Relaxed structures from a DFT study of these cases:
- pentanenitrile adsorbed on bare Mo(110)
- the reaction BuCN → C5H8N* + H* (by C-H scission; BuCN = pentanenitrile) on bare Mo(110)

They can include metastable forms and reference structures, such as a clean host or a free molecule. Learned potentials proposed many of the starting structures, and made any amorphous part.

A slab (C5H9Mo64N), relaxed in r2SCAN+rVV10 with the first 32 atoms held:
79
Lattice="10.8912 0 0 -3.6304 10.2683 0 0 0 27.5" pbc="T T F"
Mo 0.908 1.284 6
Mo 3.63 1.284 6
Mo 6.353 1.284 6
Mo 9.076 1.284 6
Mo 0 3.851 6
Mo 2.723 3.851 6
Mo 5.446 3.851 6
Mo 8.168 3.851 6
Mo -0.908 6.418 6
Mo 1.815 6.418 6
Mo 4.538 6.418 6
Mo 7.261 6.418 6
Mo -1.815 8.985 6
Mo 0.908 8.985 6
Mo 3.63 8.985 6
Mo 6.353 8.985 6
Mo 0 0 8.223
Mo 2.723 0 8.223
Mo 5.446 0 8.223
Mo 8.168 0 8.223
Mo -0.908 2.567 8.223
Mo 1.815 2.567 8.223
Mo 4.538 2.567 8.223
Mo 7.261 2.567 8.223
Mo -1.815 5.134 8.223
Mo 0.908 5.134 8.223
Mo 3.63 5.134 8.223
Mo 6.353 5.134 8.223
Mo -2.723 7.701 8.223
Mo 0 7.701 8.223
Mo 2.723 7.701 8.223
Mo 5.446 7.701 8.223
Mo 6.353 1.282 10.448
Mo 2.71 3.828 10.426
Mo 8.17 3.85 10.445
Mo -0.906 6.419 10.447
Mo 0.906 8.986 10.443
Mo 6.37 9.002 10.431
Mo 0.91 1.281 10.462
Mo 3.635 1.281 10.458
Mo 9.075 1.282 10.456
Mo 0.001 3.851 10.455
Mo 5.443 3.851 10.469
Mo 1.819 6.415 10.467
Mo 4.54 6.416 10.457
Mo 7.259 6.42 10.471
Mo -1.811 8.983 10.459
Mo 3.638 8.981 10.469
Mo 2.724 -0.001 12.584
Mo 5.452 0 12.598
Mo 8.167 0.017 12.579
Mo 4.556 2.545 12.588
Mo -0.901 2.561 12.582
Mo 1.824 2.579 12.578
Mo 7.257 2.568 12.588
Mo -1.816 5.137 12.588
Mo 0.887 5.13 12.576
Mo 3.623 5.103 12.609
Mo -2.694 7.693 12.587
Mo 0.005 7.697 12.597
Mo 5.471 7.71 12.629
Mo 7.248 10.25 12.582
Mo 6.38 5.119 12.661
Mo 2.651 7.754 12.668
N 3.988 6.814 13.869
C 5.057 6.013 14.171
H 2.672 5.034 15.236
H 4.746 3.618 15.513
C 5.378 5.67 15.611
H 6.442 5.42 15.682
H 2.444 2.677 15.992
C 4.554 4.495 16.15
C 3.054 4.74 16.224
H 5.214 6.567 16.222
C 2.291 3.509 16.688
H 1.218 3.7 16.744
H 2.851 5.594 16.88
H 4.931 4.236 17.146
H 2.629 3.18 17.674

A slab (C5H9Mo64N), relaxed in r2SCAN+rVV10 with the first 32 atoms held:
79
Lattice="10.8912 0 0 -3.6304 10.2683 0 0 0 27.5" pbc="T T F"
Mo 0.908 1.284 6
Mo 3.63 1.284 6
Mo 6.353 1.284 6
Mo 9.076 1.284 6
Mo 0 3.851 6
Mo 2.723 3.851 6
Mo 5.446 3.851 6
Mo 8.168 3.851 6
Mo -0.908 6.418 6
Mo 1.815 6.418 6
Mo 4.538 6.418 6
Mo 7.261 6.418 6
Mo -1.815 8.985 6
Mo 0.908 8.985 6
Mo 3.63 8.985 6
Mo 6.353 8.985 6
Mo 0 0 8.223
Mo 2.723 0 8.223
Mo 5.446 0 8.223
Mo 8.168 0 8.223
Mo -0.908 2.567 8.223
Mo 1.815 2.567 8.223
Mo 4.538 2.567 8.223
Mo 7.261 2.567 8.223
Mo -1.815 5.134 8.223
Mo 0.908 5.134 8.223
Mo 3.63 5.134 8.223
Mo 6.353 5.134 8.223
Mo -2.723 7.701 8.223
Mo 0 7.701 8.223
Mo 2.723 7.701 8.223
Mo 5.446 7.701 8.223
Mo 3.612 1.264 10.424
Mo 9.079 1.283 10.444
Mo 0 3.849 10.449
Mo 1.814 6.419 10.445
Mo 7.271 6.438 10.434
Mo 3.632 8.986 10.448
Mo 0.906 1.289 10.46
Mo 6.351 1.286 10.464
Mo 2.725 3.848 10.47
Mo 5.445 3.853 10.456
Mo 8.162 3.856 10.47
Mo -0.911 6.416 10.455
Mo 4.54 6.416 10.474
Mo -1.818 8.985 10.462
Mo 0.909 8.987 10.453
Mo 6.351 8.989 10.461
Mo 2.734 0.005 12.573
Mo 8.16 0.005 12.599
Mo 10.89 -0.001 12.585
Mo 1.792 2.582 12.605
Mo 4.525 2.551 12.596
Mo 9.977 2.573 12.594
Mo -1.802 5.139 12.58
Mo 0.908 5.138 12.582
Mo 6.353 5.158 12.635
Mo -0.008 7.705 12.582
Mo 2.724 7.707 12.588
Mo 5.431 7.726 12.59
Mo 8.154 7.685 12.584
Mo 1.815 10.25 12.577
Mo 7.335 2.515 12.671
Mo 3.61 5.163 12.664
N 5.985 3.454 13.868
C 4.873 4.2 14.165
H 2.39 2.75 14.834
C 4.469 4.359 15.617
H 3.687 5.123 15.7
H 2.73 0.545 15.946
H 4.637 2.225 15.907
C 2.533 2.699 15.935
H 1.077 1.112 16.192
C 3.985 3.041 16.242
H 5.343 4.739 16.158
H 1.872 3.474 16.338
C 2.123 1.321 16.422
H 4.103 3.1 17.329
H 2.259 1.234 17.503

A slab (C5H9Mo64N), relaxed in r2SCAN+rVV10 with the first 32 atoms held:
79
Lattice="10.8912 0 0 -3.6304 10.2683 0 0 0 27.5" pbc="T T F"
Mo 0.908 1.284 6
Mo 3.63 1.284 6
Mo 6.353 1.284 6
Mo 9.076 1.284 6
Mo 0 3.851 6
Mo 2.723 3.851 6
Mo 5.446 3.851 6
Mo 8.168 3.851 6
Mo -0.908 6.418 6
Mo 1.815 6.418 6
Mo 4.538 6.418 6
Mo 7.261 6.418 6
Mo -1.815 8.985 6
Mo 0.908 8.985 6
Mo 3.63 8.985 6
Mo 6.353 8.985 6
Mo 0 0 8.223
Mo 2.723 0 8.223
Mo 5.446 0 8.223
Mo 8.168 0 8.223
Mo -0.908 2.567 8.223
Mo 1.815 2.567 8.223
Mo 4.538 2.567 8.223
Mo 7.261 2.567 8.223
Mo -1.815 5.134 8.223
Mo 0.908 5.134 8.223
Mo 3.63 5.134 8.223
Mo 6.353 5.134 8.223
Mo -2.723 7.701 8.223
Mo 0 7.701 8.223
Mo 2.723 7.701 8.223
Mo 5.446 7.701 8.223
Mo 3.632 1.285 10.448
Mo -0.018 3.831 10.426
Mo 5.449 3.851 10.443
Mo 7.261 6.417 10.449
Mo -1.817 8.988 10.445
Mo 3.64 9.006 10.434
Mo 0.908 1.286 10.453
Mo 6.35 1.288 10.461
Mo 9.073 1.283 10.462
Mo 2.72 3.853 10.465
Mo 8.166 3.854 10.461
Mo -0.906 6.415 10.47
Mo 1.814 6.419 10.455
Mo 4.531 6.423 10.468
Mo 0.909 8.982 10.473
Mo 6.351 8.983 10.454
Mo 2.725 0.007 12.589
Mo 5.43 0.026 12.589
Mo 10.884 0.005 12.581
Mo -0.897 2.575 12.573
Mo 1.816 2.551 12.577
Mo 4.53 2.573 12.599
Mo 7.26 2.566 12.586
Mo 0.894 5.118 12.599
Mo 6.348 5.141 12.593
Mo 9.053 5.148 12.604
Mo -2.725 7.707 12.582
Mo 2.723 7.727 12.633
Mo 5.459 7.708 12.579
Mo 4.525 10.252 12.584
Mo 3.704 5.083 12.67
Mo -0.02 7.73 12.663
N 2.356 6.022 13.868
C 1.247 6.774 14.163
H -1.242 5.335 14.861
C 0.85 6.948 15.615
H 0.071 7.716 15.692
H 1.01 4.816 15.924
H -0.912 3.147 16.005
C -1.092 5.301 15.961
H 1.728 7.331 16.148
H 8.333 3.731 16.258
C 0.364 5.639 16.255
H -1.744 6.087 16.356
C 9.382 3.935 16.475
H 0.49 5.708 17.34
H -1.363 3.864 17.555

A slab (C5H9Mo64N), relaxed in r2SCAN+rVV10 with the first 32 atoms held:
79
Lattice="10.8912 0 0 -3.6304 10.2683 0 0 0 27.5" pbc="T T F"
Mo 0.908 1.284 6
Mo 3.63 1.284 6
Mo 6.353 1.284 6
Mo 9.076 1.284 6
Mo 0 3.851 6
Mo 2.723 3.851 6
Mo 5.446 3.851 6
Mo 8.168 3.851 6
Mo -0.908 6.418 6
Mo 1.815 6.418 6
Mo 4.538 6.418 6
Mo 7.261 6.418 6
Mo -1.815 8.985 6
Mo 0.908 8.985 6
Mo 3.63 8.985 6
Mo 6.353 8.985 6
Mo 0 0 8.223
Mo 2.723 0 8.223
Mo 5.446 0 8.223
Mo 8.168 0 8.223
Mo -0.908 2.567 8.223
Mo 1.815 2.567 8.223
Mo 4.538 2.567 8.223
Mo 7.261 2.567 8.223
Mo -1.815 5.134 8.223
Mo 0.908 5.134 8.223
Mo 3.63 5.134 8.223
Mo 6.353 5.134 8.223
Mo -2.723 7.701 8.223
Mo 0 7.701 8.223
Mo 2.723 7.701 8.223
Mo 5.446 7.701 8.223
Mo 6.353 1.282 10.448
Mo 2.71 3.829 10.425
Mo 8.169 3.85 10.446
Mo -0.907 6.419 10.447
Mo 0.906 8.986 10.442
Mo 6.37 9.002 10.43
Mo 0.91 1.282 10.462
Mo 3.634 1.281 10.458
Mo 9.075 1.281 10.456
Mo 0.001 3.852 10.456
Mo 5.443 3.851 10.469
Mo 1.819 6.415 10.467
Mo 4.539 6.416 10.457
Mo 7.258 6.421 10.471
Mo -1.812 8.983 10.459
Mo 3.637 8.98 10.47
Mo 5.454 -0.001 12.597
Mo 8.168 0.017 12.58
Mo 4.556 2.546 12.587
Mo -0.9 2.561 12.581
Mo 1.826 2.579 12.578
Mo 7.259 2.569 12.588
Mo -1.816 5.138 12.588
Mo 0.888 5.13 12.575
Mo 3.624 5.103 12.611
Mo -2.696 7.695 12.588
Mo 0.004 7.698 12.598
Mo 5.471 7.71 12.631
Mo -0.906 10.267 12.585
Mo 7.25 10.251 12.582
Mo 6.381 5.122 12.662
Mo 2.65 7.753 12.668
N 3.986 6.814 13.868
C 5.056 6.016 14.173
H 2.693 4.986 15.203
H 4.795 3.607 15.501
C 5.372 5.673 15.616
H 6.441 5.449 15.695
H 2.512 2.61 15.903
C 4.571 4.475 16.139
C 3.065 4.681 16.193
H 5.18 6.562 16.23
C 2.325 3.422 16.616
H 1.246 3.584 16.655
H 2.828 5.516 16.862
H 4.941 4.222 17.139
H 2.654 3.077 17.599

A slab (C5H9Mo64N), relaxed in r2SCAN+rVV10 with the first 32 atoms held:
79
Lattice="10.8912 0 0 -3.6304 10.2683 0 0 0 27.5" pbc="T T F"
Mo 0.908 1.284 6
Mo 3.63 1.284 6
Mo 6.353 1.284 6
Mo 9.076 1.284 6
Mo 0 3.851 6
Mo 2.723 3.851 6
Mo 5.446 3.851 6
Mo 8.168 3.851 6
Mo -0.908 6.418 6
Mo 1.815 6.418 6
Mo 4.538 6.418 6
Mo 7.261 6.418 6
Mo -1.815 8.985 6
Mo 0.908 8.985 6
Mo 3.63 8.985 6
Mo 6.353 8.985 6
Mo 0 0 8.223
Mo 2.723 0 8.223
Mo 5.446 0 8.223
Mo 8.168 0 8.223
Mo -0.908 2.567 8.223
Mo 1.815 2.567 8.223
Mo 4.538 2.567 8.223
Mo 7.261 2.567 8.223
Mo -1.815 5.134 8.223
Mo 0.908 5.134 8.223
Mo 3.63 5.134 8.223
Mo 6.353 5.134 8.223
Mo -2.723 7.701 8.223
Mo 0 7.701 8.223
Mo 2.723 7.701 8.223
Mo 5.446 7.701 8.223
Mo 3.618 1.261 10.427
Mo 9.077 1.283 10.446
Mo 0.001 3.852 10.448
Mo 1.813 6.419 10.443
Mo 7.277 6.436 10.429
Mo 3.63 8.983 10.448
Mo 0.909 1.285 10.455
Mo 6.35 1.285 10.47
Mo 2.727 3.847 10.468
Mo 5.448 3.849 10.457
Mo 8.166 3.854 10.47
Mo -0.905 6.416 10.458
Mo 4.544 6.414 10.469
Mo -1.814 8.983 10.461
Mo 0.911 8.983 10.458
Mo 6.352 8.983 10.455
Mo 2.733 0.015 12.579
Mo 8.165 -0.001 12.588
Mo 4.531 2.538 12.617
Mo -0.905 2.57 12.587
Mo 1.797 2.562 12.579
Mo -1.788 5.127 12.586
Mo 0.913 5.129 12.597
Mo 6.379 5.148 12.624
Mo -0.001 7.702 12.585
Mo 2.729 7.7 12.597
Mo 5.444 7.718 12.579
Mo 8.157 7.684 12.581
Mo 1.831 10.246 12.587
Mo -3.622 10.262 12.58
Mo 7.289 2.551 12.664
Mo 3.557 5.185 12.67
N 4.892 4.241 13.871
C 5.982 3.467 14.16
H 7.268 2.605 15.636
C 6.312 3.143 15.597
H 5.073 1.39 15.663
H 6.455 4.086 16.139
H 4.268 2.854 16.205
C 5.217 2.306 16.254
H 6.491 1.412 17.734
C 5.531 1.938 17.698
H 4.33 0.134 17.765
C 4.444 1.07 18.317
H 3.479 1.582 18.3
H 5.659 2.853 18.285
H 4.672 0.821 19.354

A slab (C5H9Mo64N), relaxed in r2SCAN+rVV10 with the first 32 atoms held:
79
Lattice="10.8912 0 0 -3.6304 10.2683 0 0 0 27.5" pbc="T T F"
Mo 0.908 1.284 6
Mo 3.63 1.284 6
Mo 6.353 1.284 6
Mo 9.076 1.284 6
Mo 0 3.851 6
Mo 2.723 3.851 6
Mo 5.446 3.851 6
Mo 8.168 3.851 6
Mo -0.908 6.418 6
Mo 1.815 6.418 6
Mo 4.538 6.418 6
Mo 7.261 6.418 6
Mo -1.815 8.985 6
Mo 0.908 8.985 6
Mo 3.63 8.985 6
Mo 6.353 8.985 6
Mo 0 0 8.223
Mo 2.723 0 8.223
Mo 5.446 0 8.223
Mo 8.168 0 8.223
Mo -0.908 2.567 8.223
Mo 1.815 2.567 8.223
Mo 4.538 2.567 8.223
Mo 7.261 2.567 8.223
Mo -1.815 5.134 8.223
Mo 0.908 5.134 8.223
Mo 3.63 5.134 8.223
Mo 6.353 5.134 8.223
Mo -2.723 7.701 8.223
Mo 0 7.701 8.223
Mo 2.723 7.701 8.223
Mo 5.446 7.701 8.223
Mo 3.62 1.264 10.428
Mo 9.073 1.285 10.447
Mo 1.811 6.421 10.442
Mo 7.277 6.436 10.426
Mo 3.631 8.985 10.45
Mo 0.913 1.282 10.452
Mo 6.35 1.288 10.473
Mo -0.001 3.848 10.451
Mo 2.729 3.845 10.468
Mo 5.454 3.844 10.461
Mo 8.164 3.853 10.475
Mo -0.906 6.413 10.459
Mo 4.544 6.413 10.468
Mo -1.811 8.983 10.459
Mo 0.911 8.984 10.459
Mo 6.354 8.981 10.452
Mo 2.734 0.011 12.583
Mo 4.539 2.543 12.628
Mo -0.897 2.576 12.567
Mo 1.807 2.56 12.578
Mo -1.789 5.131 12.591
Mo 0.911 5.13 12.6
Mo 6.382 5.144 12.619
Mo -0.001 7.697 12.589
Mo 2.726 7.697 12.598
Mo 5.45 7.716 12.577
Mo 8.162 7.688 12.581
Mo 1.818 10.241 12.578
Mo -3.615 10.262 12.575
Mo 4.542 10.255 12.573
Mo 7.267 2.547 12.717
Mo 3.549 5.193 12.663
N 4.881 4.238 13.843
C 5.985 3.524 14.233
H 7.895 1.501 14.716
H 10.132 1.909 15.735
C 6.211 3.458 15.736
H 8.34 3.758 15.74
C 7.985 1.641 15.827
H 9.629 0.229 15.946
H 5.477 2.752 16.147
H 5.95 4.443 16.137
H 7.252 0.941 16.243
C 9.398 1.26 16.225
C 7.61 3.067 16.181
H 9.535 1.36 17.305
H 7.68 3.19 17.268

A slab (C5H9Mo64N), relaxed in r2SCAN+rVV10 with the first 32 atoms held:
79
Lattice="10.8912 0 0 -3.6304 10.2683 0 0 0 27.5" pbc="T T F"
Mo 0.908 1.284 6
Mo 3.63 1.284 6
Mo 6.353 1.284 6
Mo 9.076 1.284 6
Mo 0 3.851 6
Mo 2.723 3.851 6
Mo 5.446 3.851 6
Mo 8.168 3.851 6
Mo -0.908 6.418 6
Mo 1.815 6.418 6
Mo 4.538 6.418 6
Mo 7.261 6.418 6
Mo -1.815 8.985 6
Mo 0.908 8.985 6
Mo 3.63 8.985 6
Mo 6.353 8.985 6
Mo 0 0 8.223
Mo 2.723 0 8.223
Mo 5.446 0 8.223
Mo 8.168 0 8.223
Mo -0.908 2.567 8.223
Mo 1.815 2.567 8.223
Mo 4.538 2.567 8.223
Mo 7.261 2.567 8.223
Mo -1.815 5.134 8.223
Mo 0.908 5.134 8.223
Mo 3.63 5.134 8.223
Mo 6.353 5.134 8.223
Mo -2.723 7.701 8.223
Mo 0 7.701 8.223
Mo 2.723 7.701 8.223
Mo 5.446 7.701 8.223
Mo 6.346 1.291 10.444
Mo 8.165 3.849 10.437
Mo 2.752 3.868 10.418
Mo -0.91 6.412 10.438
Mo 6.352 8.966 10.442
Mo 0.905 1.281 10.46
Mo 3.629 1.292 10.47
Mo 9.087 1.273 10.465
Mo -0.001 3.848 10.455
Mo 5.437 3.849 10.465
Mo 1.822 6.415 10.455
Mo 4.538 6.429 10.456
Mo 7.262 6.411 10.462
Mo -1.818 8.987 10.473
Mo 0.912 8.987 10.455
Mo 3.636 8.983 10.45
Mo 6.383 5.156 12.55
Mo 7.272 2.548 12.564
Mo 1.844 2.61 12.573
Mo -1.794 5.126 12.596
Mo 3.601 5.102 12.641
Mo 0.881 5.188 12.567
Mo -2.717 7.688 12.586
Mo 0.006 7.689 12.624
Mo 2.762 7.655 12.585
Mo 5.45 7.709 12.6
Mo 1.808 10.239 12.59
Mo 4.521 10.25 12.568
Mo 4.53 2.608 12.719
Mo 9.915 2.63 12.653
Mo -0.925 10.225 12.659
Mo 7.257 10.242 12.67
H 0.412 9.325 13.747
N 0.347 1.683 13.847
C 1.533 1.056 14.15
H 5.52 2.157 14.423
C 3.642 3.419 14.674
H 3.669 4.531 14.806
C 4.951 2.85 15.171
H 1.539 3.477 15.261
H 5.689 3.604 15.443
C 2.139 1.418 15.497
C 2.448 2.926 15.531
H 3.039 0.824 15.672
H 4.812 2.141 15.992
H 1.424 1.184 16.295
H 2.662 3.208 16.57
